Relaxed structures: SrH4O2BrCl

In SrH4O2BrCl, every Sr atom was replaced by Ca, Ba or Pb. Each began in the structure of SrH4O2BrCl, and the atoms and the lattice relaxed within its symmetry.

SrH4O2BrCl (Cm), relaxed in PBEsol (our DFT code):
{"group": "Cm", "cell": {"a": 8.246, "b": 9.282, "c": 4.434, "beta": 104.88}, "sites": [["Br", "2a", 0.2528, 0.5, 0.4022], ["Cl", "2a", 0.2483, 0, 0.629], ["H", "4b", 0.0777, 0.3309, 0.1292], ["H", "4b", 0.4161, 0.1723, 0.8519], ["O", "4b", 0.498, 0.2359, 0.9924], ["Sr", "2a", 0.0154, 0, 0.022]]}

SrH4O2BrCl (Cm), relaxed in MS1 (VASP):
{"group": "Cm", "cell": {"a": 8.401, "b": 9.427, "c": 4.484, "beta": 104.21}, "sites": [["Br", "2a", 0.2534, 0.5, 0.4075], ["Cl", "2a", 0.2465, 0, 0.6237], ["H", "4b", 0.0746, 0.3302, 0.1264], ["H", "4b", 0.4195, 0.1743, 0.854], ["O", "4b", 0.4984, 0.2348, 0.9932], ["Sr", "2a", 0.0151, 0, 0.0218]]}

SrH4O2BrCl (Cm), relaxed in HSE06 (VASP):
{"group": "Cm", "cell": {"a": 8.853, "b": 9.416, "c": 4.47, "beta": 107.54}, "sites": [["Br", "2a", 0.2353, 0, 0.6234], ["Cl", "2a", 0.2628, 0.5, 0.3496], ["H", "4b", 0.0855, 0.3245, 0.1349], ["H", "4b", 0.4213, 0.1708, 0.8826], ["O", "4b", 0.0016, 0.2643, 0.0067], ["Sr", "2a", 0.485, 0.5, 0.9788]]}

BaH4O2BrCl (Cm), relaxed in MS1 (VASP):
{"group": "Cm", "cell": {"a": 10.179, "b": 9.564, "c": 4.837, "beta": 116.77}, "sites": [["Ba", "2a", 0.4823, 0.5, 0.9814], ["Br", "2a", 0.2233, 0, 0.7094], ["Cl", "2a", 0.2686, 0.5, 0.2793], ["H", "4b", 0.09, 0.3393, 0.096], ["H", "4b", 0.4194, 0.1578, 0.9147], ["O", "4b", 0.0036, 0.2788, 0.0043]]}

BaH4O2BrCl (Cm), relaxed in HSE06 (VASP):
{"group": "Cm", "cell": {"a": 10.187, "b": 9.598, "c": 4.82, "beta": 117.4}, "sites": [["Ba", "2a", 0.4829, 0.5, 0.9823], ["Br", "2a", 0.2228, 0, 0.7153], ["Cl", "2a", 0.2694, 0.5, 0.275], ["H", "4b", 0.0901, 0.3371, 0.0936], ["H", "4b", 0.419, 0.1598, 0.9163], ["O", "4b", 0.0034, 0.2772, 0.0038]]}

PbH4O2BrCl (Cm), relaxed in HSE06 (VASP):
{"group": "Cm", "cell": {"a": 9.346, "b": 9.511, "c": 4.374, "beta": 110.13}, "sites": [["Br", "2a", 0.2279, 0, 0.6468], ["Cl", "2a", 0.2649, 0.5, 0.3105], ["H", "4b", 0.0893, 0.3269, 0.1194], ["H", "4b", 0.4186, 0.1713, 0.8964], ["O", "4b", 0.0018, 0.2668, 0.0159], ["Pb", "2a", 0.4877, 0.5, 0.9795]]}

CaH4O2BrCl (Cm), held on the lattice of SrH4O2BrCl, relaxed in PBEsol (our DFT code):
{"group": "Cm", "cell": {"a": 8.366, "b": 9.272, "c": 4.434, "beta": 105.62}, "sites": [["Br", "2a", 0.2337, 0, 0.6146], ["Ca", "2a", 0.4863, 0.5, 0.9846], ["Cl", "2a", 0.2703, 0.5, 0.3704], ["H", "4b", 0.0852, 0.3135, 0.1402], ["H", "4b", 0.4192, 0.1814, 0.8719], ["O", "4b", 0.0005, 0.2513, 0.0032]]}

CaH4O2BrCl (Cm), held on the lattice of SrH4O2BrCl, relaxed in r2SCAN (our DFT code):
{"group": "Cm", "cell": {"a": 7.978, "b": 9.4, "c": 4.428, "beta": 101.12}, "sites": [["Br", "2a", 0.2561, 0.5, 0.4259], ["Ca", "2a", 0.0131, 0, 0.0162], ["Cl", "2a", 0.2354, 0, 0.5947], ["H", "4b", 0.0721, 0.3154, 0.1346], ["H", "4b", 0.4257, 0.1909, 0.8495], ["O", "4b", 0.4999, 0.2502, 0.9975]]}

CaH4O2BrCl (Cm), held on the lattice of SrH4O2BrCl, relaxed in MS1 (VASP):
{"group": "Cm", "cell": {"a": 8.405, "b": 9.429, "c": 4.484, "beta": 104.24}, "sites": [["Br", "2a", 0.2651, 0.5, 0.3981], ["Ca", "2a", 0.0133, 0, 0.0116], ["Cl", "2a", 0.2288, 0, 0.6141], ["H", "4b", 0.0764, 0.3168, 0.1304], ["H", "4b", 0.4201, 0.1888, 0.8593], ["O", "4b", 0.5, 0.2483, 0.9984]]}

CaH4O2BrCl (Cm), held on the lattice of SrH4O2BrCl, relaxed in HSE06 (VASP):
{"group": "Cm", "cell": {"a": 8.856, "b": 9.413, "c": 4.47, "beta": 107.55}, "sites": [["Br", "2a", 0.2258, 0, 0.6279], ["Ca", "2a", 0.4872, 0.5, 0.9852], ["Cl", "2a", 0.2799, 0.5, 0.3612], ["H", "4b", 0.0837, 0.3098, 0.1332], ["H", "4b", 0.4199, 0.184, 0.8783], ["O", "4b", 0.4999, 0.2492, 0.0014]]}
